Relaxed structures from a DFT study of these cases:
- WCl5 adsorbed on a full inhibitor layer of butanethiol (bound by BuSH → C4H9S* + ½ H2; 5.6 per nm²) on bare TiN(100)
- the reaction WCl5 → WCl4* + Cl* at a full inhibitor layer of butanethiol (bound by BuSH → C4H9S* + ½ H2; 5.6 per nm²) on bare TiN(100)
- the reaction [C4H9S]* + WCl5 → Cl* + [C4H9S]WCl4 at a full inhibitor layer of butanethiol (bound by BuSH → C4H9S* + ½ H2; 5.6 per nm²) on bare TiN(100)
- WCl5 adsorbed on a full inhibitor layer of butanethiol (bound by BuSH → C4H9S* + ½ H2; 5.6 per nm²), less one molecule per cell, on bare TiN(100)
- the reaction [C4H9S]* + WCl5 → Cl* + [C4H9S]WCl4 at a full inhibitor layer of butanethiol (bound by BuSH → C4H9S* + ½ H2; 5.6 per nm²), less one molecule per cell, on bare TiN(100)

They can include metastable forms and reference structures, such as a clean host or a free molecule. Learned potentials proposed many of the starting structures, and made any amorphous part.

A slab (C40Cl5H90N80S10Ti80W, net moment 1.4 μB), relaxed in r2SCAN+rVV10 with the first 80 atoms held:
306
Lattice="13.3585 0 0 0 13.3585 0 0 0 32.5" pbc="T T F"
N 0 0 6
N 6.679 0 6
Ti 4.676 0.668 6
Ti 11.355 0.668 6
N 2.672 1.336 6
N 9.351 1.336 6
Ti 0.668 2.004 6
Ti 7.347 2.004 6
N 5.343 2.672 6
N 12.023 2.672 6
Ti 3.34 3.34 6
Ti 10.019 3.34 6
N 1.336 4.008 6
N 8.015 4.008 6
Ti 6.011 4.676 6
Ti 12.691 4.676 6
N 4.008 5.343 6
N 10.687 5.343 6
Ti 2.004 6.011 6
Ti 8.683 6.011 6
N 0 6.679 6
N 6.679 6.679 6
Ti 4.676 7.347 6
Ti 11.355 7.347 6
N 2.672 8.015 6
N 9.351 8.015 6
Ti 0.668 8.683 6
Ti 7.347 8.683 6
N 5.343 9.351 6
N 12.023 9.351 6
Ti 3.34 10.019 6
Ti 10.019 10.019 6
N 1.336 10.687 6
N 8.015 10.687 6
Ti 6.011 11.355 6
Ti 12.691 11.355 6
N 4.008 12.023 6
N 10.687 12.023 6
Ti 2.004 12.691 6
Ti 8.683 12.691 6
Ti 0 0 8.112
Ti 6.679 0 8.112
N 4.676 0.668 8.112
N 11.355 0.668 8.112
Ti 2.672 1.336 8.112
Ti 9.351 1.336 8.112
N 0.668 2.004 8.112
N 7.347 2.004 8.112
Ti 5.343 2.672 8.112
Ti 12.023 2.672 8.112
N 3.34 3.34 8.112
N 10.019 3.34 8.112
Ti 1.336 4.008 8.112
Ti 8.015 4.008 8.112
N 6.011 4.676 8.112
N 12.691 4.676 8.112
Ti 4.008 5.343 8.112
Ti 10.687 5.343 8.112
N 2.004 6.011 8.112
N 8.683 6.011 8.112
Ti 0 6.679 8.112
Ti 6.679 6.679 8.112
N 4.676 7.347 8.112
N 11.355 7.347 8.112
Ti 2.672 8.015 8.112
Ti 9.351 8.015 8.112
N 0.668 8.683 8.112
N 7.347 8.683 8.112
Ti 5.343 9.351 8.112
Ti 12.023 9.351 8.112
N 3.34 10.019 8.112
N 10.019 10.019 8.112
Ti 1.336 10.687 8.112
Ti 8.015 10.687 8.112
N 6.011 11.355 8.112
N 12.691 11.355 8.112
Ti 4.008 12.023 8.112
Ti 10.687 12.023 8.112
N 2.004 12.691 8.112
N 8.683 12.691 8.112
Ti 4.662 0.66 10.237
Ti 11.366 0.673 10.224
Ti 0.654 1.996 10.236
Ti 7.359 2.009 10.223
Ti 3.352 3.345 10.223
Ti 10.005 3.332 10.236
Ti 5.997 4.668 10.236
Ti 12.703 4.681 10.223
Ti 1.99 6.004 10.236
Ti 8.695 6.017 10.223
Ti 11.341 7.34 10.236
Ti 4.688 7.353 10.224
Ti 0.68 8.689 10.223
Ti 7.334 8.676 10.236
Ti 3.326 10.012 10.236
Ti 10.031 10.025 10.223
Ti 12.677 11.348 10.236
Ti 6.024 11.36 10.223
Ti 2.016 12.696 10.223
Ti 8.669 12.683 10.237
N 6.673 0.008 10.266
N 2.665 1.344 10.267
N 9.355 1.325 10.269
N 5.347 2.661 10.269
N 12.016 2.68 10.266
N 1.34 3.997 10.269
N 8.009 4.016 10.266
N 10.691 5.333 10.269
N 4.001 5.352 10.266
N 6.683 6.669 10.269
N 13.352 6.688 10.266
N 2.676 8.005 10.268
N 9.344 8.024 10.266
N 12.026 9.341 10.269
N 5.337 9.359 10.266
N 1.329 10.696 10.266
N 8.019 10.676 10.27
N 4.012 12.012 10.27
N 10.68 12.031 10.267
N 0.004 13.348 10.269
N 4.605 0.634 12.292
N 11.414 0.698 12.255
N 0.598 1.971 12.292
N 7.407 2.034 12.254
N 9.949 3.306 12.292
N 3.399 3.37 12.254
N 5.94 4.642 12.29
N 12.752 4.707 12.252
N 1.932 5.978 12.289
N 8.744 6.042 12.253
N 11.284 7.314 12.291
N 4.736 7.378 12.255
N 7.278 8.65 12.293
N 0.729 8.714 12.252
N 3.27 9.986 12.293
N 10.079 10.05 12.254
N 12.621 11.322 12.293
N 6.071 11.385 12.254
N 2.064 12.721 12.253
N 8.613 12.658 12.293
Ti 6.672 0.022 12.377
Ti 9.365 1.314 12.375
Ti 2.664 1.358 12.377
Ti 5.357 2.649 12.373
Ti 12.015 2.693 12.376
Ti 1.35 3.985 12.373
Ti 8.008 4.029 12.376
Ti 10.701 5.322 12.373
Ti 3.999 5.366 12.376
Ti 6.694 6.657 12.373
Ti 13.351 6.702 12.375
Ti 2.686 7.995 12.373
Ti 9.344 8.037 12.378
Ti 12.036 9.33 12.373
Ti 5.336 9.372 12.378
Ti 1.328 10.709 12.377
Ti 8.029 10.664 12.375
Ti 4.022 12 12.374
Ti 10.679 12.045 12.379
Ti 0.014 13.336 12.374
S 10.27 0.081 14.509
S 6.264 1.413 14.503
S 2.255 2.754 14.505
S 11.611 4.091 14.499
S 7.596 5.42 14.498
S 3.576 6.763 14.5
S 12.943 8.101 14.498
S 8.943 9.431 14.508
S 4.937 10.761 14.507
S 0.927 12.104 14.505
H 9.434 3.271 15.148
H 5.417 4.587 15.124
H 1.391 5.948 15.136
H 4.088 0.59 15.154
H 0.077 1.937 15.16
H 10.77 7.282 15.167
H 6.775 8.606 15.182
H 2.766 9.936 15.171
H 12.111 11.284 15.166
H 8.093 12.623 15.17
C 5.041 0.743 15.672
C 1.032 2.088 15.678
C 10.386 3.428 15.668
C 6.363 4.751 15.655
C 2.341 6.1 15.661
C 11.729 7.432 15.676
C 7.735 8.756 15.69
C 3.723 10.089 15.684
C 13.066 11.437 15.68
C 9.048 12.776 15.685
H 1.394 1.104 15.981
H 10.75 2.446 15.98
H 6.729 3.772 15.973
H 2.701 5.116 15.968
H 12.094 6.447 15.975
H 8.103 7.77 15.984
H 4.09 9.105 15.985
H 0.072 10.453 15.984
H 9.412 11.792 15.991
H 5.406 13.118 15.976
H 8.459 1.292 16.549
H 4.443 2.612 16.543
H 0.44 3.96 16.547
H 9.787 5.304 16.525
H 5.75 6.628 16.495
H 1.723 7.963 16.53
H 11.138 9.299 16.556
H 7.144 10.618 16.583
H 3.133 11.958 16.561
H 12.475 13.308 16.551
C 6.169 5.678 16.843
C 8.884 0.341 16.884
C 4.871 1.661 16.873
C 0.866 3.007 16.879
C 10.212 4.353 16.863
C 2.17 7.02 16.86
C 11.577 8.349 16.88
C 7.578 9.665 16.901
C 3.56 11.005 16.888
C 12.902 12.356 16.881
H 9.873 0.565 17.299
H 5.859 1.888 17.292
H 1.854 3.23 17.296
H 11.198 4.58 17.286
H 7.146 5.906 17.283
H 3.159 7.263 17.263
H 12.572 8.58 17.278
H 8.571 9.89 17.309
H 4.55 11.226 17.303
H 0.533 12.58 17.297
H 3.007 0.824 17.547
H 12.36 2.167 17.55
H 8.35 3.502 17.519
H 4.301 4.811 17.467
H 0.33 6.155 17.564
H 9.732 7.501 17.596
H 5.728 8.805 17.582
H 1.699 10.162 17.561
H 11.04 11.516 17.555
H 7.02 12.863 17.561
C 9.331 3.743 17.946
C 5.268 5.075 17.914
C 3.998 1.044 17.96
C 13.349 2.395 17.967
C 1.323 6.394 17.962
C 10.73 7.731 17.986
C 6.718 9.036 17.992
C 2.688 10.387 17.976
C 12.03 11.741 17.97
C 8.009 13.093 17.976
H 4.423 0.079 18.255
H 0.418 1.434 18.27
H 9.764 2.787 18.261
H 5.706 4.133 18.264
H 1.769 5.438 18.255
H 11.167 6.769 18.277
H 7.154 8.075 18.285
H 3.116 9.425 18.275
H 12.456 10.778 18.268
H 8.435 12.133 18.285
H 4.612 6.951 18.797
H 11.446 0.239 18.941
H 7.424 1.603 18.929
H 3.43 2.903 18.94
H 12.76 4.255 18.927
H 8.703 5.6 18.89
H 0.746 8.248 18.94
H 2.104 12.243 18.947
H 10.147 9.579 18.972
H 6.121 10.881 18.976
C 5.057 6 19.101
C 7.86 0.637 19.195
C 3.862 1.931 19.191
C 13.199 3.289 19.19
C 9.157 4.642 19.16
C 1.188 7.281 19.193
C 10.613 8.62 19.215
C 6.571 9.916 19.226
C 2.543 11.276 19.204
C 11.884 12.63 19.197
H 4.837 2.117 19.647
H 10.116 4.858 19.638
H 6.006 6.232 19.59
H 2.162 7.471 19.65
H 11.597 8.832 19.641
H 8.829 0.835 19.661
H 0.809 3.485 19.655
H 7.544 10.114 19.684
H 3.514 11.468 19.666
H 12.855 12.822 19.66
H 3.226 1.466 19.947
H 12.556 2.827 19.943
H 8.523 4.171 19.911
H 4.407 5.55 19.853
H 0.555 6.812 19.949
H 11.245 12.163 19.949
H 7.218 0.179 19.95
H 10.014 8.141 19.991
H 5.946 9.434 19.981
H 1.906 10.807 19.957
Cl 7.856 7.26 21.625
Cl 6.184 3.761 21.733
Cl 4.886 6.573 22.662
W 6.986 5.561 22.833
Cl 9.091 4.555 22.881
Cl 6.917 5.663 25.058

A slab (C40Cl5H90N80S10Ti80W, net moment 1.4 μB), relaxed in r2SCAN+rVV10 with the first 80 atoms held:
306
Lattice="13.3585 0 0 0 13.3585 0 0 0 32.5" pbc="T T F"
N 0 0 6
N 6.679 0 6
Ti 4.676 0.668 6
Ti 11.355 0.668 6
N 2.672 1.336 6
N 9.351 1.336 6
Ti 0.668 2.004 6
Ti 7.347 2.004 6
N 5.343 2.672 6
N 12.023 2.672 6
Ti 3.34 3.34 6
Ti 10.019 3.34 6
N 1.336 4.008 6
N 8.015 4.008 6
Ti 6.011 4.676 6
Ti 12.691 4.676 6
N 4.008 5.343 6
N 10.687 5.343 6
Ti 2.004 6.011 6
Ti 8.683 6.011 6
N 0 6.679 6
N 6.679 6.679 6
Ti 4.676 7.347 6
Ti 11.355 7.347 6
N 2.672 8.015 6
N 9.351 8.015 6
Ti 0.668 8.683 6
Ti 7.347 8.683 6
N 5.343 9.351 6
N 12.023 9.351 6
Ti 3.34 10.019 6
Ti 10.019 10.019 6
N 1.336 10.687 6
N 8.015 10.687 6
Ti 6.011 11.355 6
Ti 12.691 11.355 6
N 4.008 12.023 6
N 10.687 12.023 6
Ti 2.004 12.691 6
Ti 8.683 12.691 6
Ti 0 0 8.112
Ti 6.679 0 8.112
N 4.676 0.668 8.112
N 11.355 0.668 8.112
Ti 2.672 1.336 8.112
Ti 9.351 1.336 8.112
N 0.668 2.004 8.112
N 7.347 2.004 8.112
Ti 5.343 2.672 8.112
Ti 12.023 2.672 8.112
N 3.34 3.34 8.112
N 10.019 3.34 8.112
Ti 1.336 4.008 8.112
Ti 8.015 4.008 8.112
N 6.011 4.676 8.112
N 12.691 4.676 8.112
Ti 4.008 5.343 8.112
Ti 10.687 5.343 8.112
N 2.004 6.011 8.112
N 8.683 6.011 8.112
Ti 0 6.679 8.112
Ti 6.679 6.679 8.112
N 4.676 7.347 8.112
N 11.355 7.347 8.112
Ti 2.672 8.015 8.112
Ti 9.351 8.015 8.112
N 0.668 8.683 8.112
N 7.347 8.683 8.112
Ti 5.343 9.351 8.112
Ti 12.023 9.351 8.112
N 3.34 10.019 8.112
N 10.019 10.019 8.112
Ti 1.336 10.687 8.112
Ti 8.015 10.687 8.112
N 6.011 11.355 8.112
N 12.691 11.355 8.112
Ti 4.008 12.023 8.112
Ti 10.687 12.023 8.112
N 2.004 12.691 8.112
N 8.683 12.691 8.112
Ti 4.662 0.661 10.234
Ti 11.365 0.673 10.222
Ti 0.654 1.997 10.234
Ti 7.358 2.009 10.221
Ti 3.35 3.345 10.221
Ti 10.005 3.332 10.234
Ti 5.998 4.669 10.234
Ti 12.702 4.681 10.221
Ti 1.99 6.005 10.233
Ti 8.694 6.017 10.221
Ti 11.341 7.341 10.233
Ti 4.687 7.353 10.222
Ti 0.679 8.689 10.221
Ti 7.334 8.676 10.234
Ti 3.326 10.012 10.234
Ti 10.03 10.025 10.221
Ti 12.677 11.348 10.234
Ti 6.022 11.36 10.222
Ti 2.015 12.696 10.222
Ti 8.67 12.684 10.234
N 6.673 0.008 10.266
N 2.665 1.344 10.266
N 9.354 1.326 10.268
N 5.347 2.662 10.268
N 12.016 2.68 10.266
N 1.339 3.998 10.268
N 8.009 4.016 10.266
N 10.69 5.334 10.268
N 4.001 5.352 10.266
N 6.683 6.67 10.268
N 13.352 6.688 10.265
N 2.675 8.006 10.268
N 9.344 8.023 10.266
N 12.026 9.342 10.268
N 5.337 9.359 10.266
N 1.33 10.695 10.266
N 8.018 10.677 10.269
N 4.011 12.013 10.269
N 10.68 12.031 10.266
N 0.003 13.349 10.268
N 4.605 0.635 12.29
N 11.414 0.698 12.256
N 0.598 1.971 12.29
N 7.407 2.035 12.255
N 9.949 3.307 12.29
N 3.399 3.37 12.255
N 5.941 4.643 12.288
N 12.751 4.707 12.253
N 1.933 5.978 12.287
N 8.744 6.042 12.254
N 11.284 7.314 12.289
N 4.735 7.378 12.256
N 0.728 8.714 12.254
N 7.278 8.65 12.291
N 3.27 9.986 12.291
N 10.078 10.05 12.255
N 12.621 11.322 12.291
N 6.071 11.385 12.255
N 2.063 12.721 12.255
N 8.613 12.658 12.29
Ti 6.67 0.022 12.378
Ti 9.364 1.313 12.376
Ti 2.662 1.358 12.378
Ti 5.356 2.649 12.375
Ti 12.013 2.694 12.377
Ti 1.349 3.984 12.374
Ti 8.006 4.029 12.377
Ti 10.7 5.321 12.374
Ti 3.997 5.366 12.377
Ti 6.693 6.657 12.374
Ti 13.349 6.702 12.376
Ti 2.685 7.994 12.374
Ti 9.342 8.037 12.379
Ti 12.035 9.329 12.374
Ti 5.334 9.372 12.379
Ti 1.327 10.709 12.378
Ti 8.028 10.664 12.376
Ti 4.021 11.999 12.375
Ti 10.677 12.045 12.379
Ti 0.013 13.336 12.375
S 10.268 0.082 14.51
S 6.262 1.417 14.505
S 2.254 2.755 14.507
S 11.609 4.092 14.501
S 7.594 5.423 14.5
S 3.575 6.765 14.502
S 12.94 8.102 14.5
S 8.94 9.433 14.509
S 4.933 10.765 14.508
S 0.923 12.105 14.508
H 9.428 3.282 15.149
H 5.412 4.602 15.126
H 1.387 5.96 15.139
H 4.082 0.604 15.158
H 0.074 1.946 15.163
H 10.762 7.293 15.165
H 6.767 8.62 15.182
H 2.757 9.952 15.17
H 12.103 11.294 15.165
H 8.087 12.633 15.168
C 5.038 0.749 15.675
C 1.031 2.089 15.679
C 10.382 3.429 15.668
C 6.359 4.757 15.656
C 2.339 6.103 15.662
C 11.722 7.434 15.675
C 7.728 8.761 15.69
C 3.715 10.095 15.683
C 13.059 11.439 15.68
C 9.044 12.778 15.683
H 1.389 1.102 15.978
H 10.739 2.444 15.975
H 6.719 3.774 15.969
H 2.694 5.115 15.965
H 12.082 6.446 15.97
H 8.089 7.773 15.981
H 4.075 9.108 15.98
H 0.06 10.452 15.98
H 9.402 11.792 15.986
H 5.398 13.121 15.974
H 9.803 5.307 16.535
H 5.767 6.636 16.505
H 1.741 7.97 16.538
H 8.47 1.296 16.555
H 4.456 2.619 16.553
H 0.457 3.963 16.556
H 11.144 9.301 16.564
H 7.158 10.628 16.585
H 3.144 11.967 16.567
H 12.483 13.313 16.557
C 6.173 5.68 16.849
C 8.884 0.339 16.886
C 4.876 1.663 16.879
C 0.87 3.004 16.884
C 10.214 4.349 16.868
C 2.174 7.019 16.865
C 11.574 8.346 16.883
C 7.577 9.668 16.902
C 3.559 11.007 16.891
C 12.899 12.354 16.884
H 9.873 0.551 17.306
H 5.866 1.879 17.3
H 1.86 3.213 17.308
H 11.2 4.559 17.299
H 7.152 5.893 17.294
H 3.163 7.246 17.276
H 12.57 8.567 17.286
H 8.569 9.877 17.318
H 4.55 11.215 17.311
H 0.53 12.565 17.307
H 12.35 2.19 17.543
H 8.334 3.527 17.51
H 4.291 4.839 17.466
H 11.022 11.536 17.545
H 3.002 0.846 17.551
H 0.316 6.18 17.554
H 9.719 7.516 17.593
H 5.707 8.842 17.571
H 1.683 10.189 17.554
H 7.006 12.885 17.553
C 9.319 3.743 17.942
C 5.262 5.082 17.915
C 3.998 1.05 17.964
C 13.341 2.397 17.965
C 1.312 6.399 17.959
C 10.721 7.729 17.985
C 6.7 9.05 17.987
C 2.676 10.395 17.972
C 12.014 11.744 17.965
C 7.999 13.095 17.971
H 9.732 2.776 18.247
H 1.74 5.433 18.247
H 4.41 0.077 18.251
H 0.393 1.425 18.261
H 5.684 4.13 18.255
H 11.145 6.76 18.268
H 7.115 8.078 18.275
H 3.087 9.423 18.264
H 12.425 10.773 18.259
H 8.409 12.125 18.271
H 4.639 6.961 18.815
H 11.457 0.245 18.946
H 7.445 1.604 18.942
H 12.785 4.258 18.94
H 8.732 5.603 18.907
H 0.763 8.256 18.947
H 3.457 2.908 18.959
H 10.156 9.575 18.986
H 6.142 10.901 18.981
H 2.121 12.252 18.957
C 5.068 6 19.11
C 7.863 0.628 19.199
C 3.877 1.929 19.201
C 13.203 3.282 19.196
C 9.161 4.631 19.167
C 1.184 7.279 19.195
C 10.613 8.61 19.221
C 6.568 9.924 19.226
C 2.543 11.275 19.207
C 11.877 12.627 19.198
H 6.022 6.211 19.598
H 11.601 8.81 19.645
H 8.835 0.803 19.667
H 4.856 2.098 19.655
H 0.817 3.454 19.665
H 10.123 4.816 19.651
H 2.159 7.447 19.659
H 7.544 10.097 19.687
H 3.517 11.447 19.672
H 12.849 12.798 19.667
H 7.213 0.173 19.949
H 12.55 2.825 19.942
H 8.51 4.166 19.909
H 4.412 5.554 19.859
H 0.538 6.816 19.944
H 11.226 12.166 19.944
H 3.237 1.467 19.956
H 10.012 8.131 19.995
H 5.931 9.452 19.976
H 1.897 10.811 19.955
Cl 7.845 7.263 21.631
Cl 6.177 3.77 21.763
Cl 4.88 6.583 22.681
Cl 9.084 4.573 22.902
W 6.979 5.575 22.857
Cl 6.918 5.697 25.081

A slab (C40Cl5H90N80S10Ti80W, net moment 0.5 μB), relaxed in r2SCAN+rVV10 with the first 80 atoms held:
306
Lattice="13.3585 0 0 0 13.3585 0 0 0 32.5" pbc="T T F"
N 0 0 6
N 6.679 0 6
Ti 4.676 0.668 6
Ti 11.355 0.668 6
N 2.672 1.336 6
N 9.351 1.336 6
Ti 0.668 2.004 6
Ti 7.347 2.004 6
N 5.343 2.672 6
N 12.023 2.672 6
Ti 3.34 3.34 6
Ti 10.019 3.34 6
N 1.336 4.008 6
N 8.015 4.008 6
Ti 6.011 4.676 6
Ti 12.691 4.676 6
N 4.008 5.343 6
N 10.687 5.343 6
Ti 2.004 6.011 6
Ti 8.683 6.011 6
N 0 6.679 6
N 6.679 6.679 6
Ti 4.676 7.347 6
Ti 11.355 7.347 6
N 2.672 8.015 6
N 9.351 8.015 6
Ti 0.668 8.683 6
Ti 7.347 8.683 6
N 5.343 9.351 6
N 12.023 9.351 6
Ti 3.34 10.019 6
Ti 10.019 10.019 6
N 1.336 10.687 6
N 8.015 10.687 6
Ti 6.011 11.355 6
Ti 12.691 11.355 6
N 4.008 12.023 6
N 10.687 12.023 6
Ti 2.004 12.691 6
Ti 8.683 12.691 6
Ti 0 0 8.112
Ti 6.679 0 8.112
N 4.676 0.668 8.112
N 11.355 0.668 8.112
Ti 2.672 1.336 8.112
Ti 9.351 1.336 8.112
N 0.668 2.004 8.112
N 7.347 2.004 8.112
Ti 5.343 2.672 8.112
Ti 12.023 2.672 8.112
N 3.34 3.34 8.112
N 10.019 3.34 8.112
Ti 1.336 4.008 8.112
Ti 8.015 4.008 8.112
N 6.011 4.676 8.112
N 12.691 4.676 8.112
Ti 4.008 5.343 8.112
Ti 10.687 5.343 8.112
N 2.004 6.011 8.112
N 8.683 6.011 8.112
Ti 0 6.679 8.112
Ti 6.679 6.679 8.112
N 4.676 7.347 8.112
N 11.355 7.347 8.112
Ti 2.672 8.015 8.112
Ti 9.351 8.015 8.112
N 0.668 8.683 8.112
N 7.347 8.683 8.112
Ti 5.343 9.351 8.112
Ti 12.023 9.351 8.112
N 3.34 10.019 8.112
N 10.019 10.019 8.112
Ti 1.336 10.687 8.112
Ti 8.015 10.687 8.112
N 6.011 11.355 8.112
N 12.691 11.355 8.112
Ti 4.008 12.023 8.112
Ti 10.687 12.023 8.112
N 2.004 12.691 8.112
N 8.683 12.691 8.112
Ti 4.68 0.688 10.23
Ti 11.361 0.678 10.231
N 2.679 1.341 10.248
Ti 0.667 1.985 10.219
Ti 7.317 2 10.241
N 5.349 2.664 10.206
Ti 3.394 3.328 10.235
Ti 10.034 3.303 10.222
Ti 6.009 4.647 10.25
Ti 12.675 4.673 10.215
N 10.676 5.345 10.248
Ti 1.998 6.015 10.223
N 13.354 6.677 10.247
Ti 4.702 7.342 10.225
Ti 11.357 7.383 10.21
Ti 0.635 8.697 10.21
Ti 7.353 8.702 10.235
N 12.009 9.353 10.233
Ti 3.311 10.002 10.24
Ti 10.018 10.029 10.237
N 8.013 10.697 10.248
Ti 6.024 11.37 10.225
Ti 2.016 12.704 10.229
Ti 8.674 12.703 10.243
N 6.673 0.005 10.254
N 9.348 1.326 10.302
N 12.035 2.667 10.256
N 1.344 3.998 10.262
N 8.023 4.003 10.272
N 4.004 5.349 10.265
N 6.693 6.675 10.284
N 2.666 8.004 10.27
N 9.345 8.01 10.272
N 5.333 9.362 10.261
N 1.319 10.698 10.26
Ti 12.66 11.321 10.266
N 4.007 12.015 10.271
N 10.68 12.033 10.276
N 0 13.338 10.3
Ti 8.665 6.003 10.355
N 5.951 4.63 12.233
N 11.368 7.35 12.231
N 4.716 7.39 12.242
N 0.66 8.714 12.235
N 6.029 11.388 12.236
N 2.072 12.724 12.24
N 4.65 0.654 12.287
N 11.409 0.683 12.26
N 0.709 1.981 12.261
N 7.292 1.987 12.291
N 10.085 3.303 12.255
N 3.405 3.37 12.275
Ti 1.291 4.012 12.273
N 12.7 4.698 12.292
Ti 10.74 5.298 12.317
N 1.931 5.973 12.264
Ti 0.007 6.718 12.338
Ti 9.39 8.12 12.335
N 7.351 8.721 12.271
Ti 5.311 9.375 12.349
N 3.233 9.966 12.269
N 10.005 10.069 12.266
N 12.598 11.267 12.325
N 8.636 12.703 12.27
Ti 0.041 0.009 12.426
Ti 6.652 0.041 12.4
Ti 2.73 1.362 12.387
Ti 8 3.885 12.416
Ti 4.014 5.336 12.382
Ti 6.69 6.689 12.448
Ti 2.678 7.973 12.379
Ti 1.28 10.685 12.361
Ti 3.991 11.969 12.376
Ti 10.679 12.003 12.378
Ti 12.058 2.659 12.473
N 8.676 5.997 12.462
Ti 9.434 1.287 12.568
Ti 7.967 10.705 12.552
Ti 12.013 9.215 12.827
Ti 5.325 2.636 13.008
W 8.28 5.428 14.494
S 3.617 6.685 14.466
S 4.768 10.685 14.456
S 1.035 12.107 14.479
S 10.493 0.067 14.616
S 3.131 2.337 14.625
S 0.117 8.044 14.607
Cl 10.452 8.724 14.637
S 6.504 0.951 14.677
S 12.984 2.623 14.701
Cl 10.717 5.453 14.678
Cl 8.841 3.048 14.767
S 6.082 4.345 14.797
Cl 6.996 7.395 14.815
S 8.082 10.708 14.8
H 2.57 9.877 15.128
H 1.571 5.695 15.317
H 12.266 11.391 15.387
C 3.559 9.944 15.591
C 2.579 5.862 15.71
H 4.7 13.109 15.736
H 3.906 8.925 15.774
C 13.289 11.469 15.77
H 1.623 1.123 15.932
H 3.028 4.879 15.869
H 11.77 6.988 15.913
H 8.487 12.975 15.871
H 10.962 2.995 15.999
H 0.279 10.46 15.999
H 6.257 12.382 15.953
C 5.73 13.332 16.002
C 2.642 1.449 16.146
C 12.744 7.395 16.146
H 6.445 9.543 16.088
C 9.546 12.966 16.118
C 12.007 2.816 16.233
H 3.243 0.557 16.309
C 7.348 10.096 16.346
H 9.824 11.929 16.327
H 5.247 2.931 16.402
H 0.032 6.566 16.434
C 5.975 3.73 16.49
H 12.081 1.833 16.7
H 6.941 3.289 16.742
H 3.123 11.734 16.696
H 12.945 13.344 16.747
H 2.037 7.625 16.801
H 8.664 8.417 16.756
H 12.236 4.854 16.864
Cl 8.555 5.517 16.896
C 3.536 10.737 16.888
H 7.037 10.997 16.881
C 2.579 6.695 16.988
H 11.979 9.22 16.978
C 13.354 12.36 17.003
H 2.068 3.251 17.143
H 0.31 3.865 17.064
H 9.357 1.465 17.19
C 12.582 3.865 17.173
H 3.613 6.985 17.209
H 4.567 10.878 17.221
C 9.793 0.471 17.343
H 5.984 5.727 17.323
C 12.585 8.368 17.296
C 8.246 9.286 17.266
H 1.045 12.523 17.272
C 5.859 0.601 17.384
C 2.654 2.357 17.364
H 10.861 0.62 17.506
H 6.883 0.96 17.533
H 5.222 1.48 17.456
C 5.537 4.752 17.528
H 4.454 4.878 17.473
H 3.665 2.71 17.586
H 0.198 8.76 17.609
H 9.088 9.9 17.607
H 1.721 9.898 17.653
H 11.582 11.555 17.913
H 0.984 5.649 18.001
C 2.75 10.049 17.993
H 6.633 8.138 18.088
C 2.003 5.984 18.208
H 10.907 7.354 18.166
H 3.169 9.054 18.154
C 12.619 11.768 18.198
H 4.432 12.687 18.343
H 1.05 1.375 18.395
H 10.094 3.311 18.375
H 2.582 5.076 18.4
H 13.065 10.803 18.447
H 8.172 12.861 18.392
C 11.905 7.68 18.478
C 7.403 8.827 18.458
H 6.075 12.122 18.514
C 5.453 13.025 18.518
C 2.087 1.661 18.595
C 12.229 3.638 18.644
C 9.2 13.178 18.592
H 12.456 6.768 18.735
H 2.634 0.726 18.763
H 10.521 4.954 18.802
H 9.755 12.26 18.814
H 12.5 2.612 18.923
C 5.933 4.301 18.931
H 6.869 9.69 18.878
C 10.772 3.908 18.987
H 7.025 4.232 18.973
H 5.552 3.288 19.114
H 12.241 0.292 19.215
H 8.724 7.265 19.163
H 2.347 11.815 19.195
H 12.861 4.291 19.257
H 1.383 7.744 19.318
C 2.742 10.804 19.314
C 12.65 12.661 19.429
C 2.002 6.855 19.458
H 11.23 9.476 19.49
H 8.625 1.638 19.627
C 8.217 8.151 19.551
H 1.559 3.432 19.728
H 3.011 7.191 19.708
C 11.805 8.573 19.707
H 3.751 10.888 19.727
C 9.229 0.743 19.802
C 2.153 2.525 19.847
H 5.758 6.266 19.817
H 0.315 12.801 19.786
C 5.523 0.339 19.881
H 4.837 1.188 19.928
H 8.973 8.831 19.948
H 10.246 1.079 20.016
H 10.564 3.686 20.036
C 5.424 5.243 20.011
H 4.332 5.252 20.045
H 12.796 8.889 20.047
H 6.526 0.713 20.092
H 3.181 2.83 20.063
H 2.123 10.292 20.055
H 12.068 12.231 20.248
H 1.609 6.309 20.319
H 7.583 7.838 20.382
H 11.317 8.056 20.535
H 8.847 0.246 20.696
H 1.772 1.991 20.721
H 5.246 13.006 20.679
H 5.785 4.956 21
